Relaxed structures: I4/m CsAgO(110) on Fm-3m CaSe(100)

3 cells of CsAgO(110) on 7 of CaSe(100), with [001] along [001]; the film is strained by −3.5% and −3.7% in the plane and +3.2% along its normal. The learned potential PET-MAD placed the film on the substrate, for up to three pairs of terminations. DFT then relaxed up to 6 Å on each side of the interface, with the rest of the substrate held and the rest of the film rigid, and the same atoms of each slab alone.

The interface (36 Ag, 49 Ca, 36 Cs, 36 O and 49 Se atoms), relaxed in r2SCAN+rVV10:
206
Lattice="4.1864 4.1864 0 -16.7454 12.5591 0 0 0 53.76" pbc="T T F"
Se -2.093 2.092 6.59
Se 2.093 2.092 6.59
Se -6.279 6.279 6.59
Se -2.093 6.279 6.59
Se -10.466 10.465 6.59
Se -6.279 10.465 6.59
Se -10.466 14.651 6.59
Ca 0.001 -0.001 6.702
Ca -4.186 4.185 6.702
Ca 0.001 4.185 6.702
Ca -8.372 8.372 6.702
Ca -4.186 8.372 6.702
Ca -12.559 12.558 6.702
Ca -8.372 12.558 6.702
Ca -2.093 2.093 9.556
Ca 2.094 2.093 9.556
Se -4.188 4.186 9.597
Se -0.002 4.186 9.597
Se 4.185 4.186 9.597
Ca -6.279 6.279 9.556
Ca -2.093 6.279 9.556
Se -8.374 8.372 9.597
Se -4.188 8.372 9.597
Ca -10.466 10.466 9.556
Ca -6.279 10.466 9.556
Se -12.561 12.559 9.597
Se -8.374 12.559 9.597
Ca -10.466 14.652 9.556
Ca 0 0 12.534
Se -2.093 2.093 12.534
Se 2.093 2.093 12.534
Ca -4.186 4.186 12.534
Ca 0 4.186 12.534
Se -6.28 6.279 12.534
Se -2.093 6.279 12.534
Ca -8.373 8.373 12.534
Ca -4.186 8.373 12.534
Se -10.466 10.466 12.534
Se -6.28 10.466 12.534
Ca -12.559 12.559 12.534
Ca -8.373 12.559 12.534
Se -10.466 14.652 12.534
Se 0 0 15.495
Ca -2.093 2.093 15.495
Ca 2.093 2.093 15.495
Se -4.186 4.186 15.495
Se 0 4.186 15.495
Ca -6.28 6.279 15.495
Ca -2.093 6.279 15.495
Se -8.373 8.373 15.495
Se -4.186 8.373 15.495
Ca -10.466 10.466 15.495
Ca -6.28 10.466 15.495
Se -12.559 12.559 15.495
Se -8.373 12.559 15.495
Ca -10.466 14.652 15.495
Ca 0 0 18.455
Se -2.093 2.093 18.455
Se 2.093 2.093 18.455
Ca -4.186 4.186 18.455
Ca 0 4.186 18.455
Se -6.28 6.279 18.455
Se -2.093 6.279 18.455
Ca -8.373 8.373 18.455
Ca -4.186 8.373 18.455
Se -10.466 10.466 18.455
Se -6.28 10.466 18.455
Ca -12.559 12.559 18.455
Ca -8.373 12.559 18.455
Se -10.466 14.652 18.455
Ca -2.157 2.133 21.408
Ca 2.082 2.092 21.385
Se -0.012 4.177 21.353
Se 4.179 4.182 21.358
Se -8.381 8.359 21.354
Ca -6.239 10.399 21.408
Ca -10.466 10.453 21.386
Se -12.542 12.575 21.416
Se -8.377 12.55 21.358
Ca -10.448 14.669 21.407
Se -4.163 4.199 21.476
Ca -6.215 6.25 21.48
Ca -2.121 6.342 21.48
Se -4.171 8.395 21.476
Ca -0.062 4.16 24.149
Ca 4.151 4.181 24.165
Ca -8.398 8.306 24.151
Ca -8.378 12.52 24.164
Ca -12.495 12.622 24.314
Se -2.096 2.018 24.405
Se 2.069 2.078 24.362
Se -10.479 10.439 24.364
Se -6.353 10.458 24.403
Se -10.413 14.702 24.444
Se -1.997 6.304 24.457
Se -6.25 6.372 24.458
Ca -4.086 4.256 24.883
Ca -4.108 8.468 24.88
O -3.921 4.338 27.194
O -4.012 8.622 27.191
Ag -2.221 3.118 27.402
Ag -5.214 10.333 27.402
Cs 1.477 3.936 27.506
Cs -8.57 9.847 27.504
Cs -12.477 9.774 27.577
Cs -15.336 12.591 27.582
O -0.615 1.923 27.829
Cs -5.973 6.524 27.807
Cs -1.833 6.56 27.805
O -6.393 11.948 27.832
Ag -11.811 13.276 27.809
O -10.359 11.872 27.893
O -13.245 14.7 27.888
Ag -3.804 4.423 29.346
Ag -3.922 8.732 29.343
Ag -0.778 1.909 29.835
Ag -6.418 11.765 29.836
Ag -10.496 11.736 29.906
Ag -13.362 14.578 29.903
O -3.799 4.726 31.389
O -3.613 8.726 31.385
Ag -2.353 3.323 31.666
Ag -5.016 10.172 31.665
O -0.913 1.91 31.895
O -10.614 11.595 31.95
O -6.428 11.612 31.894
Ag -12.054 13.03 31.936
O -13.487 14.471 31.948
Cs 1.264 3.915 32.038
Cs -5.713 6.706 32.038
Cs -1.63 6.812 32.028
Cs -8.607 9.603 32.028
Cs -15.585 12.393 32.028
Cs -8.504 13.683 32.038
Cs -0.828 1.832 34.848
Cs -3.718 4.725 34.842
Cs -3.619 8.809 34.848
Cs -10.596 11.6 34.848
Cs -6.509 11.703 34.842
Cs -13.486 14.493 34.842
O 1.261 3.941 35.085
Ag -0.176 5.373 35.081
O -5.716 6.732 35.085
O -1.613 6.804 35.073
Ag -7.153 8.164 35.081
O -12.694 9.523 35.085
O -8.59 9.595 35.073
Ag -14.131 10.955 35.081
O -15.568 12.386 35.073
Ag 1.268 3.92 37.138
Ag -5.709 6.711 37.138
Ag -1.633 6.815 37.125
Ag -8.61 9.606 37.125
Ag -15.587 12.397 37.125
Ag -8.5 13.688 37.138
O 1.257 3.939 39.19
Ag -0.184 5.367 39.179
O -5.72 6.73 39.19
O -1.621 6.797 39.175
Ag -7.162 8.158 39.179
O -8.599 9.588 39.175
Ag -14.139 10.948 39.179
O -15.576 12.379 39.175
O -8.511 13.707 39.19
Cs -0.829 1.822 39.421
Cs -3.723 4.718 39.412
Cs -3.62 8.799 39.421
Cs -10.597 11.59 39.421
Cs -6.514 11.696 39.412
Cs -13.491 14.487 39.412
Cs 1.265 3.925 42.232
Cs -5.712 6.716 42.232
Cs -1.625 6.818 42.226
Cs -8.602 9.609 42.226
Cs -15.579 12.4 42.226
Cs -8.503 13.693 42.232
O -0.832 1.848 42.468
Ag -2.269 3.28 42.465
O -3.706 4.711 42.457
O -3.623 8.825 42.468
Ag -5.06 10.257 42.465
O -10.6 11.616 42.468
O -6.497 11.688 42.457
Ag -12.037 13.048 42.465
O -13.474 14.479 42.457
Ag -0.799 1.821 44.521
Ag -3.734 4.75 44.511
Ag -3.59 8.798 44.521
Ag -10.567 11.589 44.521
Ag -6.525 11.728 44.511
Ag -13.502 14.519 44.511
O -0.813 1.851 46.566
Ag -2.26 3.292 46.551
O -3.703 4.735 46.555
O -3.604 8.828 46.566
Ag -5.051 10.27 46.551
O -10.581 11.619 46.566
O -6.494 11.713 46.555
Ag -12.028 13.061 46.551
O -13.471 14.504 46.555
Cs 1.339 3.876 47.11
Cs -5.638 6.667 47.11
Cs -1.674 6.885 47.108
Cs -8.652 9.676 47.108
Cs -15.629 12.467 47.108
Cs -8.429 13.644 47.11

The strained slab of I4/m CsAgO(110) alone (36 Ag, 36 Cs and 36 O atoms), relaxed in r2SCAN+rVV10:
108
Lattice="4.1864 4.1864 0 -16.7454 12.5591 0 0 0 33.6" pbc="T T F"
Cs 1.351 3.875 6.932
Cs -5.625 6.669 6.936
Cs -1.667 6.896 6.908
Cs -12.601 9.459 6.933
Cs -8.642 9.686 6.917
Cs -15.623 12.475 6.915
O -0.809 1.854 7.359
Ag -2.249 3.293 7.354
O -3.687 4.732 7.356
O -3.598 8.832 7.361
Ag -5.037 10.27 7.356
O -10.574 11.623 7.362
O -6.477 11.708 7.358
Ag -12.016 13.059 7.356
O -13.457 14.495 7.357
Ag -0.806 1.83 9.409
Ag -3.71 4.734 9.406
Ag -3.595 8.806 9.411
Ag -10.572 11.599 9.411
Ag -6.5 11.711 9.408
Ag -13.479 14.501 9.407
O -0.829 1.835 11.46
Ag -2.266 3.273 11.451
O -3.703 4.711 11.457
O -3.62 8.812 11.462
Ag -5.057 10.25 11.453
O -10.597 11.604 11.462
O -6.494 11.688 11.459
Ag -12.035 13.041 11.452
O -13.472 14.48 11.458
Cs 1.276 3.917 11.73
Cs -5.701 6.708 11.73
Cs -1.618 6.814 11.72
Cs -8.596 9.605 11.72
Cs -15.573 12.396 11.72
Cs -8.492 13.685 11.73
Cs -0.816 1.834 14.54
Cs -3.706 4.727 14.534
Cs -3.607 8.811 14.54
Cs -10.584 11.602 14.54
Cs -6.497 11.705 14.534
Cs -13.474 14.495 14.534
O 1.273 3.943 14.777
Ag -0.164 5.375 14.773
O -5.705 6.734 14.777
O -1.601 6.806 14.765
Ag -7.142 8.166 14.773
O -12.682 9.525 14.777
O -8.579 9.597 14.765
Ag -14.119 10.957 14.773
O -15.556 12.388 14.765
Ag 1.28 3.922 16.829
Ag -5.698 6.713 16.829
Ag -1.621 6.817 16.816
Ag -8.598 9.608 16.816
Ag -15.576 12.399 16.816
Ag -8.488 13.69 16.829
O 1.269 3.941 18.882
Ag -0.173 5.369 18.871
O -5.708 6.732 18.882
O -1.61 6.799 18.867
Ag -7.15 8.16 18.871
O -12.686 9.523 18.882
O -8.587 9.59 18.867
Ag -14.127 10.95 18.871
O -15.564 12.381 18.867
Cs -0.817 1.824 19.113
Cs -3.712 4.721 19.104
Cs -3.608 8.801 19.113
Cs -10.585 11.592 19.113
Cs -6.503 11.698 19.104
Cs -13.48 14.489 19.104
Cs 1.277 3.927 21.923
Cs -5.7 6.718 21.923
Cs -1.613 6.821 21.918
Cs -12.678 9.509 21.923
Cs -8.59 9.611 21.918
Cs -15.567 12.402 21.918
O -3.695 4.713 22.149
O -6.485 11.69 22.149
O -13.463 14.481 22.149
O -0.821 1.85 22.16
Ag -2.258 3.282 22.157
O -3.612 8.827 22.16
Ag -5.048 10.259 22.157
O -10.589 11.618 22.16
Ag -12.026 13.05 22.157
Ag -0.787 1.823 24.213
Ag -3.722 4.753 24.203
Ag -3.578 8.8 24.213
Ag -10.555 11.591 24.213
Ag -6.513 11.73 24.203
Ag -13.49 14.521 24.203
Ag -2.248 3.295 26.243
O -3.692 4.737 26.247
Ag -5.039 10.272 26.243
O -6.483 11.715 26.247
Ag -12.017 13.063 26.243
O -13.46 14.506 26.247
O -0.801 1.853 26.258
O -3.592 8.831 26.258
O -10.57 11.621 26.258
Cs 1.351 3.878 26.802
Cs -5.626 6.669 26.802
Cs -1.663 6.888 26.8
Cs -12.604 9.46 26.802
Cs -8.64 9.678 26.8
Cs -15.617 12.469 26.8
